Relaxed surfaces of Fe3CoGa (R-3m)

Miller indices refer to the conventional cell with roughly a = 4.1 Å, c = 24.9 Å. A slab's termination, or an adsorbate's site, needn't be the most stable one. Unless it was free, the lattice is the bulk crystal's, which may come from another functional.

A (11-20) slab (12 Co, 36 Fe and 12 Ga atoms, net moment 114.6 μB), relaxed in r2SCAN:
60
Lattice="7.0197 0 0 2.3399 8.3066 0 0 0 24.272" pbc="T T F"
Ga 4.653 1.621 6.942
Ga 4.707 6.686 6.942
Fe 6.971 2.609 7.011
Fe 2.389 5.698 7.011
Co 2.341 0.795 7.127
Fe 2.348 3.213 7.132
Fe 7.012 5.093 7.132
Co 7.019 7.512 7.127
Fe 0 0 7.184
Fe 4.68 4.153 7.154
Fe 3.51 0 9.128
Co 5.839 0.826 9.091
Ga 1.161 1.628 9.108
Fe 3.519 2.549 9.069
Fe 5.856 3.273 9.094
Fe 1.17 4.153 9.064
Fe 3.503 5.034 9.094
Fe 5.841 5.758 9.069
Ga 8.198 6.678 9.108
Co 3.521 7.481 9.091
Fe 0 0 11.123
Co 2.333 0.832 11.135
Ga 4.671 1.615 11.112
Fe 7.015 2.571 11.128
Fe 2.341 3.284 11.114
Fe 4.68 4.153 11.135
Fe 7.018 5.023 11.114
Fe 2.345 5.736 11.128
Ga 4.689 6.691 11.112
Co 7.027 7.474 11.135
Fe 3.51 0 13.149
Co 5.842 0.832 13.137
Fe 3.505 2.571 13.144
Fe 1.17 4.153 13.137
Fe 5.855 5.736 13.144
Co 3.517 7.474 13.137
Ga 1.161 1.615 13.16
Fe 5.851 3.284 13.158
Fe 3.509 5.023 13.158
Ga 8.199 6.691 13.16
Fe 0 0 15.144
Co 2.329 0.826 15.181
Ga 4.671 1.628 15.164
Fe 7.029 2.549 15.203
Fe 2.347 3.273 15.178
Fe 4.68 4.153 15.208
Fe 7.013 5.034 15.178
Fe 2.331 5.758 15.203
Ga 4.688 6.678 15.164
Co 7.031 7.481 15.181
Fe 3.51 0 17.088
Co 5.851 0.795 17.145
Fe 5.858 3.213 17.14
Fe 1.17 4.153 17.118
Fe 3.502 5.093 17.14
Co 3.509 7.512 17.145
Ga 1.143 1.621 17.33
Fe 3.461 2.609 17.261
Fe 5.898 5.698 17.261
Ga 8.217 6.686 17.33

A (1 0 -1 10) slab (12 Co, 36 Fe and 12 Ga atoms, net moment 113.8 μB), relaxed in r2SCAN:
60
Lattice="4.0528 0 0 0 14.3484 0 0 0 24.4312" pbc="T T F"
Fe 0 1.434 7.035
Ga 2.026 8.686 6.979
Fe 0 4.327 7.114
Ga 2.026 14.308 7.061
Fe 2.026 5.771 7.163
Fe 0 7.157 7.197
Co 0 10.066 7.237
Fe 2.026 11.472 7.234
Co 0 12.939 7.189
Fe 2.026 2.8 7.274
Fe 2.026 4.337 9.087
Fe 0 0.005 9.161
Co 2.026 1.411 9.169
Ga 0 2.833 9.201
Fe 0 5.714 9.191
Fe 2.026 7.19 9.152
Fe 0 8.626 9.166
Fe 2.026 10.002 9.206
Ga 0 11.536 9.163
Co 2.026 12.936 9.166
Fe 0 7.196 11.138
Ga 2.026 0.024 11.172
Co 0 1.434 11.205
Fe 2.026 2.86 11.2
Co 0 4.296 11.199
Ga 2.026 5.695 11.227
Fe 2.026 8.571 11.231
Fe 0 10.04 11.204
Fe 2.026 11.497 11.164
Fe 0 12.864 11.276
Fe 0 0.015 13.2
Ga 0 2.89 13.204
Co 2.026 4.289 13.233
Fe 0 5.726 13.232
Co 2.026 7.152 13.226
Fe 2.026 10.07 13.156
Fe 2.026 12.894 13.227
Fe 2.026 1.39 13.293
Ga 0 8.562 13.259
Fe 0 11.437 13.268
Fe 2.026 2.871 15.241
Ga 2.026 5.753 15.23
Fe 0 12.932 15.225
Fe 0 1.396 15.279
Fe 0 4.248 15.344
Co 0 7.174 15.262
Fe 2.026 8.581 15.27
Co 0 9.998 15.265
Ga 2.026 11.398 15.268
Fe 2.026 14.308 15.266
Fe 2.026 1.429 17.234
Fe 0 5.786 17.158
Co 2.026 9.995 17.242
Fe 0 11.462 17.198
Co 2.026 12.868 17.194
Fe 0 2.815 17.268
Fe 2.026 4.259 17.317
Fe 2.026 7.152 17.396
Ga 0 8.626 17.37
Ga 0 14.248 17.452

A (11-26) slab (12 Co, 36 Fe and 12 Ga atoms, net moment 116.3 μB), relaxed in r2SCAN:
60
Lattice="7.0197 0 0 2.3399 9.2425 0 0 0 24.6568" pbc="T T F"
Ga 4.548 4.267 7.147
Fe 5.505 8.815 7.175
Fe 5.67 0.31 7.436
Co 6.852 4.876 7.571
Fe 1.118 0.915 7.846
Fe 2.348 5.64 7.876
Fe 3.483 1.89 8.18
Co 4.685 6.506 8.171
Fe 5.902 2.542 8.346
Ga 7.097 7.148 8.308
Ga 1.225 3.306 8.77
Fe 2.391 8.009 8.753
Co 3.491 4.074 9.287
Fe 4.659 8.654 9.326
Fe 4.662 0.161 9.569
Fe 5.84 4.798 9.659
Co 8.19 5.529 9.925
Fe 7.008 0.969 9.973
Fe 2.342 1.646 10.279
Ga 3.507 6.295 10.34
Ga 4.709 2.448 10.685
Fe 5.888 7.097 10.703
Co 7.036 3.158 11.028
Fe 8.215 7.743 10.991
Fe 2.326 3.919 11.443
Fe 3.485 8.548 11.491
Fe 3.511 0.077 11.8
Co 4.663 4.65 11.8
Fe 5.86 0.7 12.106
Ga 7.013 5.338 12.126
Ga 1.176 1.596 12.531
Fe 2.33 6.234 12.551
Co 3.526 2.284 12.856
Fe 4.679 6.857 12.857
Fe 5.864 3.015 13.213
Fe 7.044 7.629 13.166
Co 1.154 3.776 13.629
Fe 2.315 8.433 13.666
Ga 3.481 4.486 13.972
Fe 4.641 9.079 13.954
Ga 4.682 0.639 14.317
Fe 5.848 5.287 14.377
Co 7.02 1.404 14.731
Fe 8.201 5.965 14.684
Fe 2.35 2.136 14.998
Fe 3.527 6.773 15.087
Fe 5.87 7.523 15.33
Co 4.698 2.86 15.369
Ga 6.964 3.628 15.886
Fe 8.138 8.167 15.904
Fe 2.287 4.391 16.311
Ga 3.433 9.028 16.349
Co 3.504 0.428 16.486
Fe 4.707 5.044 16.477
Fe 5.842 1.293 16.781
Fe 7.071 6.019 16.811
Co 1.338 2.058 17.086
Fe 2.52 6.624 17.22
Ga 3.641 2.667 17.51
Fe 5.025 7.361 17.482

A (10-17) slab (10 Co, 30 Fe and 10 Ga atoms, net moment 95.3 μB), relaxed in r2SCAN with the first 18 atoms held:
50
Lattice="4.0528 0 0 -2.0264 11.6649 0 0 0 26.4148" pbc="T T F"
Co 0 8.148 11.07
Ga 2.026 9.525 11.356
Fe 0 11.033 11.512
Fe 0 0.695 11.847
Fe 2.026 2.136 12.069
Fe 0 3.577 12.291
Fe 2.026 4.905 12.625
Ga 0 6.412 12.782
Co 2.026 7.789 13.067
Fe 0 9.201 13.318
Co 2.026 10.612 13.57
Ga 2.026 0.324 13.855
Fe 0 1.832 14.012
Fe 2.026 3.159 14.346
Fe 0 4.6 14.568
Fe 2.026 6.042 14.79
Fe 0 7.369 15.125
Ga 2.026 8.877 15.281
Fe 0 9.051 7.201
Fe 2.026 10.46 7.365
Fe 2.026 0.061 7.644
Ga 0 1.571 7.675
Co 2.026 2.866 8.175
Fe 0 4.238 8.409
Co 2.026 5.678 8.635
Ga 0 7.005 8.76
Fe 2.026 8.496 8.837
Fe 0 9.893 9.375
Fe 2.026 11.369 9.58
Fe 2.026 1.114 9.833
Fe 0 2.452 10.104
Ga 2.026 3.959 10.327
Co 0 5.332 10.574
Fe 2.026 6.742 10.807
Co 0 10.25 15.613
Fe 0 0 15.81
Co 2.026 1.389 16.067
Ga 0 2.761 16.305
Fe 2.026 4.271 16.535
Fe 0 5.625 16.81
Fe 2.026 7.042 17.064
Fe 0 8.547 17.343
Fe 2.026 9.938 17.644
Ga 0 11.353 17.935
Co 0 1.034 17.998
Fe 2.026 2.464 18.226
Co 0 3.858 18.457
Ga 2.026 5.142 18.953
Fe 0 6.605 18.99
Fe 2.026 8.002 19.173

A (11-23) slab (12 Co, 36 Fe and 12 Ga atoms, net moment 115.2 μB), relaxed in r2SCAN with the first 22 atoms held:
60
Lattice="7.0197 0 0 -1.1699 8.5502 0 0 0 25.7236" pbc="T T F"
Fe 5.85 4.13 10.779
Ga 1.17 5.066 11.007
Co 3.51 5.824 11.192
Fe 5.85 6.629 11.389
Co 1.17 7.434 11.585
Ga 3.51 8.192 11.77
Fe 0 0.578 11.998
Fe 2.34 1.268 12.167
Fe 4.68 2.114 12.373
Fe 0 2.96 12.579
Fe 2.34 3.649 12.748
Ga 4.68 4.586 12.976
Co 0 5.344 13.161
Fe 2.34 6.149 13.357
Co 4.68 6.954 13.554
Ga 0 7.712 13.739
Fe 3.51 0.098 13.967
Fe 5.85 0.788 14.135
Fe 1.17 1.634 14.342
Fe 3.51 2.479 14.548
Fe 5.85 3.169 14.716
Ga 1.17 4.106 14.945
Ga 1.054 6.003 7.144
Co 3.347 6.786 7.426
Fe 5.829 7.594 7.589
Ga 4.654 0.623 7.679
Co 1.148 8.35 7.72
Fe -0.036 1.567 8.015
Fe 2.356 2.163 8.256
Fe 4.693 3.011 8.514
Fe 0.006 3.991 8.676
Fe 2.419 4.611 8.693
Ga 4.732 5.495 8.96
Co -0.021 6.332 9.267
Fe 2.332 7.107 9.485
Co 4.668 7.893 9.608
Ga 1.158 0.157 9.836
Fe 3.523 1.046 9.998
Fe 5.868 1.729 10.194
Fe 1.176 2.615 10.359
Fe 3.508 3.455 10.605
Co 3.513 4.857 15.157
Fe 5.861 5.66 15.325
Co 1.172 6.482 15.543
Ga 3.521 7.265 15.692
Fe 5.888 8.123 15.947
Fe 2.371 0.317 16.1
Fe 4.712 1.182 16.321
Fe 0.028 1.987 16.441
Fe 2.292 2.715 16.805
Ga 4.616 3.657 17.045
Co -0.019 4.337 17.141
Fe 2.33 5.245 17.224
Co 4.709 6.048 17.442
Ga 0.03 6.743 17.816
Fe 2.358 7.724 17.953
Fe 4.759 8.389 17.993
Fe 1.251 0.779 18.174
Fe 3.675 1.533 18.419
Fe 6.189 2.284 18.562

A (01-15) slab (8 Co, 24 Fe and 8 Ga atoms, net moment 78.2 μB), relaxed in r2SCAN with the first 20 atoms held:
40
Lattice="4.0528 0 0 2.0264 10.1597 0 0 0 24.2606" pbc="T T F"
Ga 2.026 6.086 9.94
Fe 4.053 8.128 9.947
Fe 4.053 0.066 9.993
Ga 2.026 2.108 10
Fe 4.053 4.097 9.97
Co 4.053 2.072 11.406
Co 2.026 4.101 11.404
Fe 2.026 8.166 11.405
Fe 4.053 10.132 11.358
Fe 4.053 6.2 11.451
Fe 2.026 2.076 12.84
Ga 4.053 4.065 12.809
Fe 2.026 6.107 12.817
Ga 4.053 0.087 12.87
Fe 4.053 8.204 12.863
Fe 2.026 8.111 14.228
Co 2.026 0.051 14.275
Co 4.053 2.08 14.273
Fe 2.026 4.179 14.321
Fe 4.053 6.145 14.274
Ga 4.053 4.07 7.106
Ga 4.053 8.132 7.121
Fe 2.026 2.172 7.172
Fe 2.026 6.11 7.205
Fe 2.026 10.082 7.158
Fe 4.053 1.993 8.449
Fe 2.026 0.056 8.494
Co 2.026 4.108 8.51
Co 4.053 6.093 8.474
Fe 2.026 8.178 8.525
Fe 4.053 0.044 15.63
Ga 2.026 2.088 15.698
Fe 4.053 4.017 15.741
Fe 2.026 6.217 15.768
Ga 4.053 8.197 15.779
Co 2.026 0.119 17.147
Fe 2.026 4.246 17.141
Fe 4.053 5.976 17.176
Co 2.026 8.404 17.205
Fe 4.053 1.813 17.263

A (1 0 -1 13) slab (14 Co, 42 Fe and 14 Ga atoms, net moment 133.4 μB), relaxed in r2SCAN with the first 26 atoms held:
70
Lattice="4.0528 0 0 -2.0264 17.3298 0 0 0 25.6312" pbc="T T F"
Fe 0 8.089 10.725
Co 2.026 6.665 10.892
Ga 0 5.264 11.015
Fe 2.026 3.775 11.301
Fe 0 2.408 11.363
Fe 2.026 0.964 11.566
Fe 0 15.483 11.832
Fe 2.026 16.85 11.769
Ga 2.026 13.994 12.117
Co 0 12.593 12.241
Fe 2.026 11.169 12.407
Co 0 9.745 12.574
Ga 2.026 8.344 12.698
Fe 2.026 5.488 13.045
Fe 0 6.856 12.983
Fe 0 4.044 13.249
Fe 0 1.233 13.514
Fe 2.026 2.6 13.452
Ga 0 17.074 13.799
Co 2.026 15.674 13.923
Fe 0 14.249 14.09
Co 2.026 12.825 14.256
Ga 0 11.425 14.38
Fe 0 8.569 14.728
Fe 2.026 9.936 14.665
Fe 2.026 7.125 14.931
Ga 0 4.761 7.141
Co 2.026 3.337 7.223
Fe 0 1.912 7.481
Ga 2.026 16.449 7.541
Co 2.026 0.526 7.601
Fe 0 14.954 7.924
Fe 2.026 13.577 8.068
Fe 0 12.133 8.177
Fe 0 9.226 8.474
Fe 2.026 10.629 8.506
Ga 2.026 7.778 8.624
Co 0 6.455 8.908
Fe 2.026 5.041 9.015
Co 0 3.578 9.248
Ga 2.026 2.195 9.362
Fe 0 0.693 9.596
Fe 0 16.655 9.697
Fe 2.026 15.225 9.87
Fe 2.026 12.383 10.138
Fe 0 13.764 10.081
Ga 0 10.904 10.427
Co 2.026 9.49 10.557
Fe 0 5.706 15.127
Fe 2.026 4.32 15.224
Ga 0 2.806 15.454
Co 2.026 1.416 15.61
Fe 0 0.006 15.784
Co 0 15.941 15.935
Ga 2.026 14.529 16.067
Fe 0 13.05 16.317
Fe 2.026 11.66 16.408
Fe 2.026 8.72 16.726
Fe 0 10.133 16.732
Fe 0 7.379 16.971
Co 0 4.489 17.202
Ga 2.026 5.896 17.267
Fe 2.026 3.087 17.356
Co 0 1.641 17.579
Ga 2.026 0.294 17.859
Fe 0 14.786 17.963
Fe 2.026 16.168 18.072
Fe 2.026 13.317 18.31
Fe 0 11.962 18.411
Fe 2.026 10.506 18.456

A (11-29) slab (14 Co, 42 Fe and 14 Ga atoms, net moment 135.6 μB), relaxed in r2SCAN with the first 27 atoms held:
70
Lattice="7.0197 0 0 -1.1699 10.2935 0 0 0 25.8185" pbc="T T F"
Fe 2.34 0.256 10.76
Co 4.68 7.372 10.946
Ga 1.17 4.208 11.142
Fe 4.68 0.958 11.274
Ga 0 8.001 11.406
Co 3.51 4.837 11.602
Fe 0 1.66 11.788
Fe 2.34 8.779 11.976
Fe 5.85 5.506 12.092
Fe 2.34 2.234 12.207
Fe 4.68 9.352 12.395
Co 1.17 6.175 12.581
Ga 4.68 3.011 12.777
Fe 0 10.055 12.909
Ga 3.51 6.805 13.042
Co 0 3.641 13.237
Fe 3.51 0.464 13.423
Fe 5.85 7.582 13.611
Fe 2.34 4.31 13.727
Fe 5.85 1.037 13.843
Fe 1.17 8.156 14.03
Co 4.68 4.979 14.216
Ga 1.17 1.815 14.412
Fe 3.51 8.858 14.545
Ga 0 5.608 14.677
Co 3.51 2.444 14.873
Fe 5.85 9.56 15.059
Fe 6.742 2.011 7.163
Fe 2.321 9.017 7.354
Fe 2.189 2.576 7.538
Co 4.552 9.867 7.792
Ga 1.14 6.566 7.895
Ga 1.171 0.054 8.005
Fe 4.626 3.188 8.048
Co 3.438 7.239 8.389
Fe -0.014 4.094 8.529
Fe 3.536 0.861 8.592
Fe 2.406 4.654 8.835
Fe 5.829 7.94 8.842
Fe 5.841 1.481 9.226
Co 1.14 8.569 9.302
Ga 4.732 5.412 9.393
Fe 1.163 2.155 9.62
Ga 3.471 9.197 9.841
Co 0.005 6.049 9.967
Fe 3.5 2.867 10.156
Fe 5.857 9.945 10.295
Fe 2.346 6.686 10.478
Fe 5.853 3.483 10.564
Fe 2.348 6.33 15.257
Fe 5.844 3.119 15.353
Fe 1.168 10.166 15.503
Fe 4.694 6.951 15.656
Co 1.183 3.78 15.824
Ga 4.734 0.613 15.974
Fe 0.008 7.65 16.186
Ga 3.472 4.385 16.464
Co 0.006 1.233 16.559
Fe 2.349 8.351 16.587
Fe 2.34 1.891 16.951
Fe 5.79 5.178 16.977
Fe 4.648 8.998 17.247
Fe 1.184 5.719 17.279
Co 4.768 2.507 17.434
Fe 3.566 6.648 17.759
Ga 0.015 9.748 17.753
Ga 0.055 3.27 17.866
Co 2.497 10.263 18.012
Fe 5.996 7.256 18.265
Fe 1.448 7.803 18.654

A (1 0 -1 13) slab (14 Co, 42 Fe and 14 Ga atoms, net moment 133.6 μB), relaxed in r2SCAN with the first 26 atoms held:
70
Lattice="4.0528 0 0 -2.0264 17.3298 0 0 0 25.7497" pbc="T T F"
Ga 0 3.336 10.725
Fe 2.026 1.847 11.01
Fe 0 0.48 11.073
Fe 0 16.366 11.276
Fe 0 13.555 11.541
Fe 2.026 14.922 11.479
Ga 2.026 12.066 11.827
Co 0 10.665 11.95
Fe 2.026 9.241 12.117
Co 0 7.817 12.284
Ga 2.026 6.416 12.407
Fe 0 4.928 12.693
Fe 2.026 3.56 12.755
Fe 0 2.116 12.958
Fe 2.026 0.672 13.161
Fe 2.026 16.635 13.224
Ga 0 15.146 13.509
Co 2.026 13.746 13.633
Fe 0 12.321 13.799
Co 2.026 10.897 13.966
Ga 0 9.497 14.09
Fe 0 6.641 14.437
Fe 2.026 8.008 14.375
Fe 2.026 5.197 14.641
Fe 0 3.753 14.844
Fe 2.026 2.386 14.906
Ga 2.026 14.45 7.213
Fe 2.026 17.171 7.206
Co 0 15.804 7.435
Fe 0 13.018 7.655
Fe 2.026 11.64 7.761
Fe 0 10.206 7.882
Fe 0 7.337 8.142
Fe 2.026 8.722 8.221
Ga 2.026 5.879 8.339
Co 0 4.527 8.617
Fe 2.026 3.11 8.841
Ga 2.026 0.393 8.893
Co 0 1.699 8.929
Fe 2.026 16.112 9.296
Fe 0 14.692 9.464
Fe 2.026 13.281 9.586
Fe 0 11.823 9.793
Fe 2.026 10.457 9.853
Ga 0 8.976 10.134
Co 2.026 7.562 10.265
Fe 0 6.159 10.418
Co 2.026 4.748 10.597
Ga 0 0.861 15.151
Co 0 16.8 15.319
Fe 2.026 15.394 15.493
Co 0 13.995 15.65
Ga 2.026 12.585 15.782
Fe 2.026 9.74 16.114
Fe 0 11.107 16.056
Fe 0 8.278 16.308
Fe 2.026 6.856 16.446
Fe 0 5.397 16.801
Co 0 2.513 16.902
Ga 2.026 3.844 17.015
Fe 2.026 1.125 17.055
Co 2.026 17.024 17.28
Ga 0 15.679 17.573
Fe 0 12.836 17.694
Fe 2.026 14.22 17.774
Fe 2.026 11.36 18.039
Fe 0 9.923 18.134
Fe 2.026 8.554 18.228
Co 2.026 5.824 18.484
Ga 0 7.191 18.705

A (0001) slab (4 Co, 12 Fe and 4 Ga atoms, net moment 37.3 μB), relaxed in r2SCAN with the first 8 atoms held:
20
Lattice="4.0528 0 0 -2.0264 3.5098 0 0 0 29.7892" pbc="T T F"
Co 0 0 11.975
Fe 0 2.34 12.804
Co 2.026 1.17 13.633
Ga 0 0 14.413
Fe 0 2.34 15.377
Fe 2.026 1.17 16.087
Fe 0 0 16.957
Fe 0 2.34 17.828
Fe 0 0 7.14
Fe 0 2.34 7.928
Fe 2.026 1.17 8.532
Fe 0 0 9.542
Fe 0 2.34 10.274
Ga 2.026 1.17 11.164
Fe 2.026 1.17 18.557
Ga 0 0 19.502
Co 0 2.34 20.246
Fe 2.026 1.17 21.177
Co 0 0 21.906
Ga 0 2.34 22.654

A (10-17) slab (10 Co, 30 Fe and 10 Ga atoms, net moment 95.5 μB), relaxed in r2SCAN with the first 18 atoms held:
50
Lattice="4.0528 0 0 -2.0264 11.6649 0 0 0 26.3023" pbc="T T F"
Fe 2.026 1.808 11.041
Co 0 3.22 11.292
Ga 2.026 4.597 11.578
Fe 0 6.104 11.734
Fe 2.026 7.431 12.069
Fe 0 8.873 12.291
Fe 2.026 10.314 12.513
Fe 0 11.641 12.847
Ga 0 1.484 13.004
Co 2.026 2.861 13.289
Fe 0 4.272 13.54
Co 2.026 5.684 13.792
Ga 0 7.061 14.077
Fe 2.026 8.569 14.234
Fe 0 9.896 14.568
Fe 2.026 11.337 14.79
Fe 2.026 1.113 15.012
Fe 0 2.44 15.347
Fe 2.026 2.519 7.22
Fe 0 4.073 7.342
Fe 2.026 5.423 7.58
Fe 0 6.772 7.876
Ga 2.026 8.288 7.886
Co 0 9.589 8.376
Fe 2.026 10.955 8.606
Co 2.026 0.713 8.822
Ga 0 2.062 8.93
Fe 2.026 3.612 9.232
Fe 0 4.978 9.595
Fe 2.026 6.441 9.798
Fe 0 7.856 10.045
Fe 2.026 9.187 10.324
Ga 0 10.687 10.553
Co 0 0.408 10.772
Ga 2.026 3.93 15.538
Co 0 5.344 15.788
Fe 2.026 6.709 16.059
Co 0 8.117 16.289
Ga 2.026 9.492 16.541
Fe 0 11 16.726
Fe 0 0.695 17.029
Fe 0 3.638 17.42
Fe 2.026 2.189 17.471
Fe 2.026 4.908 17.957
Ga 0 6.386 18.116
Co 2.026 7.754 18.238
Fe 0 9.205 18.434
Co 2.026 10.589 18.688
Ga 2.026 0.191 19.118
Fe 0 1.811 19.081

A (0 1 -1 14) slab (14 Co, 42 Fe and 14 Ga atoms, net moment 135.4 μB), relaxed in r2SCAN with the first 28 atoms held:
70
Lattice="4.0528 0 0 0 18.3652 0 0 0 25.851" pbc="T T F"
Fe 2.026 6.977 10.844
Ga 0 16.173 10.869
Co 0 13.733 11.231
Fe 2.026 4.569 11.268
Fe 2.026 2.089 11.551
Fe 0 11.271 11.551
Fe 2.026 17.973 11.833
Co 0 8.809 11.87
Ga 0 6.37 12.232
Fe 2.026 15.565 12.257
Fe 0 3.847 12.431
Ga 2.026 13.042 12.456
Co 2.026 10.603 12.819
Fe 0 1.439 12.856
Fe 2.026 8.141 13.138
Fe 0 17.323 13.138
Fe 0 14.843 13.42
Co 2.026 5.679 13.457
Ga 2.026 3.24 13.82
Fe 0 12.435 13.845
Fe 2.026 0.717 14.019
Ga 0 9.912 14.044
Co 0 7.472 14.407
Fe 2.026 16.674 14.443
Fe 0 5.011 14.726
Fe 2.026 14.193 14.726
Co 0 2.549 15.045
Fe 2.026 11.713 15.008
Fe 0 9.11 7.224
Fe 0 6.716 7.49
Ga 0 4.163 7.737
Co 0 1.782 8.247
Fe 2.026 10.863 8.187
Fe 2.026 8.305 8.318
Fe 0 17.563 8.521
Fe 2.026 5.834 8.665
Co 0 15.097 8.723
Fe 2.026 3.336 8.986
Ga 0 12.652 8.973
Ga 2.026 0.791 9.091
Fe 0 10.181 9.278
Co 2.026 16.786 9.602
Fe 0 7.735 9.696
Fe 0 5.257 9.976
Fe 2.026 14.384 9.962
Fe 0 2.79 10.309
Co 2.026 11.931 10.279
Fe 0 0.345 10.61
Ga 2.026 9.481 10.631
Ga 0 0.09 15.363
Fe 2.026 9.322 15.434
Ga 2.026 6.803 15.642
Fe 0 15.929 15.67
Co 2.026 4.391 16.036
Fe 0 13.486 15.962
Fe 2.026 1.901 16.295
Fe 0 11.021 16.297
Fe 0 8.523 16.554
Co 2.026 17.863 16.66
Fe 0 6.105 17.087
Ga 0 3.606 17.24
Ga 2.026 15.488 17.201
Fe 2.026 12.932 17.287
Co 0 1.172 17.505
Fe 2.026 10.43 17.614
Fe 0 17.09 17.751
Fe 2.026 7.959 17.913
Co 0 14.46 18.033
Ga 0 12.069 18.541
Fe 0 9.423 18.715

A (11-29) slab (14 Co, 42 Fe and 14 Ga atoms, net moment 135.9 μB), relaxed in r2SCAN with the first 26 atoms held:
70
Lattice="7.0197 0 0 -1.1699 10.2935 0 0 0 25.3991" pbc="T T F"
Ga 0 7.321 10.722
Fe 3.51 4.071 10.855
Ga 0 0.821 10.987
Co 2.34 7.95 11.183
Fe 5.85 4.773 11.369
Fe 2.34 1.599 11.556
Fe 4.68 8.619 11.672
Fe 1.17 5.346 11.788
Fe 4.68 2.172 11.976
Co 0 9.288 12.162
Ga 3.51 6.124 12.357
Fe 0 2.874 12.49
Ga 2.34 9.917 12.622
Co 5.85 6.754 12.818
Fe 2.34 3.577 13.004
Fe 5.85 0.402 13.192
Fe 1.17 7.422 13.307
Fe 4.68 4.15 13.423
Fe 1.17 0.975 13.611
Co 3.51 8.091 13.797
Ga 0 4.928 13.993
Fe 3.51 1.677 14.125
Ga 5.85 8.721 14.258
Co 2.34 5.557 14.453
Fe 5.85 2.38 14.639
Fe 1.17 9.499 14.827
Fe 0.993 5.679 7.202
Co 4.525 2.497 7.4
Ga -0.036 9.668 7.524
Ga -0.07 3.228 7.684
Fe 3.347 6.318 7.651
Co 3.434 0.121 7.974
Fe 5.885 7.26 8.147
Fe 2.349 3.939 8.159
Fe 5.865 0.732 8.448
Fe 1.238 7.76 8.44
Fe 4.698 4.559 8.712
Co 1.162 1.401 8.85
Ga 3.559 8.546 8.928
Fe -0.027 5.274 9.245
Ga 3.444 2.022 9.436
Co 5.846 9.142 9.578
Fe 2.318 5.966 9.747
Fe 5.83 2.773 9.885
Fe 4.676 6.565 10.089
Fe 1.18 9.82 10.054
Fe 1.17 3.364 10.333
Co 4.701 0.157 10.499
Fe 4.685 6.24 14.939
Fe 1.16 2.972 15.108
Fe 3.522 10.069 15.266
Co -0.002 6.886 15.435
Ga 3.538 3.754 15.581
Fe 0.018 0.475 15.794
Ga 2.343 7.567 15.806
Co 5.872 4.371 16.106
Fe 2.357 1.164 16.196
Fe 1.187 5.015 16.605
Fe 4.607 8.254 16.624
Fe 4.652 1.779 16.825
Fe 0.063 8.795 16.913
Co 3.5 5.776 17.074
Ga -0.004 2.57 17.404
Fe 2.387 9.632 17.398
Co 2.456 3.079 17.64
Ga 5.947 6.354 17.586
Fe 6.003 0.053 17.869
Fe 4.679 3.952 18.045
Fe 1.596 7.11 18.074
Fe 1.473 0.59 18.247

A (01-12) slab (8 Co, 24 Fe and 8 Ga atoms, net moment 76.9 μB), relaxed in r2SCAN with the first 16 atoms held:
40
Lattice="4.0528 0 0 0 8.6298 0 0 0 26.9635" pbc="T T F"
Fe 0 2.932 11.121
Co 2.026 7.207 11.109
Fe 2.026 0.939 11.775
Co 0 5.294 11.786
Fe 2.026 3.299 12.439
Ga 0 7.641 12.447
Fe 0 1.46 13.137
Fe 2.026 5.775 13.137
Ga 0 3.909 13.827
Fe 2.026 8.251 13.834
Fe 2.026 1.981 14.499
Co 0 6.256 14.488
Co 2.026 4.343 15.164
Fe 0 8.618 15.153
Fe 0 2.347 15.818
Ga 2.026 6.689 15.825
Fe 2.026 1.32 7.106
Ga 0 5.818 7.181
Co 0 8.277 7.743
Fe 2.026 3.878 7.758
Fe 0 1.911 8.391
Co 2.026 6.21 8.363
Fe 0 4.253 9.056
Ga 2.026 8.516 9.102
Fe 2.026 2.402 9.724
Fe 0 6.75 9.758
Fe 0 0.585 10.447
Ga 2.026 4.859 10.44
Fe 2.026 0.498 16.523
Fe 0 4.829 16.507
Ga 2.026 2.927 17.193
Fe 0 7.293 17.263
Co 2.026 5.288 17.846
Fe 0 1.071 17.873
Co 0 3.391 18.616
Fe 2.026 7.624 18.596
Fe 2.026 1.387 19.294
Ga 0 5.775 19.3
Fe 2.026 3.96 19.729
Fe 0 8.364 19.79

A (02-21) slab (12 Co, 36 Fe and 12 Ga atoms, net moment 115.7 μB), relaxed in r2SCAN with the first 22 atoms held:
60
Lattice="4.0528 0 0 -2.0264 16.6543 0 0 0 24.4628" pbc="T T F"
Fe 0 16.408 10.39
Fe 2.026 2.32 10.571
Fe 2.026 4.765 10.743
Co 2.026 7.213 10.916
Ga 2.026 9.644 11.087
Fe 2.026 12.183 11.266
Ga 2.026 14.721 11.444
Co 0 0.498 11.616
Fe 0 2.946 11.788
Fe 0 5.391 11.96
Fe 0 7.957 12.141
Fe 0 10.524 12.322
Fe 0 12.969 12.494
Co 0 15.416 12.666
Ga 2.026 1.194 12.838
Fe 2.026 3.732 13.016
Ga 2.026 6.27 13.195
Co 2.026 8.702 13.366
Fe 2.026 11.15 13.539
Fe 2.026 13.595 13.711
Fe 2.026 16.161 13.892
Fe 0 2.073 14.072
Fe 0 2.281 7.13
Fe 0 4.899 7.299
Co 0 7.345 7.509
Ga 0 9.776 7.6
Fe 0 12.33 7.895
Ga 0 14.976 8.02
Co 2.026 0.846 8.121
Fe 2.026 3.211 8.273
Fe 2.026 5.699 8.395
Fe 2.026 8.2 8.635
Fe 2.026 10.832 8.681
Fe 2.026 13.264 8.986
Co 2.026 15.687 9.138
Ga 0 1.413 9.411
Fe 0 3.961 9.511
Ga 0 6.473 9.738
Co 0 8.915 9.894
Fe 0 11.352 10.048
Fe 0 13.816 10.209
Fe 0 4.553 14.227
Co 0 6.992 14.387
Ga 0 9.43 14.548
Fe 0 11.939 14.782
Ga 0 14.453 14.894
Co 2.026 0.225 15.082
Fe 2.026 2.637 15.322
Fe 2.026 5.082 15.592
Fe 2.026 7.717 15.64
Fe 2.026 10.227 15.877
Fe 2.026 12.746 16.022
Co 2.026 15.171 16.214
Ga 0 1.007 16.38
Fe 0 3.603 16.388
Ga 0 6.125 16.684
Co 0 8.54 16.777
Fe 0 10.971 16.96
Fe 0 15.988 17.172
Fe 0 13.513 17.258
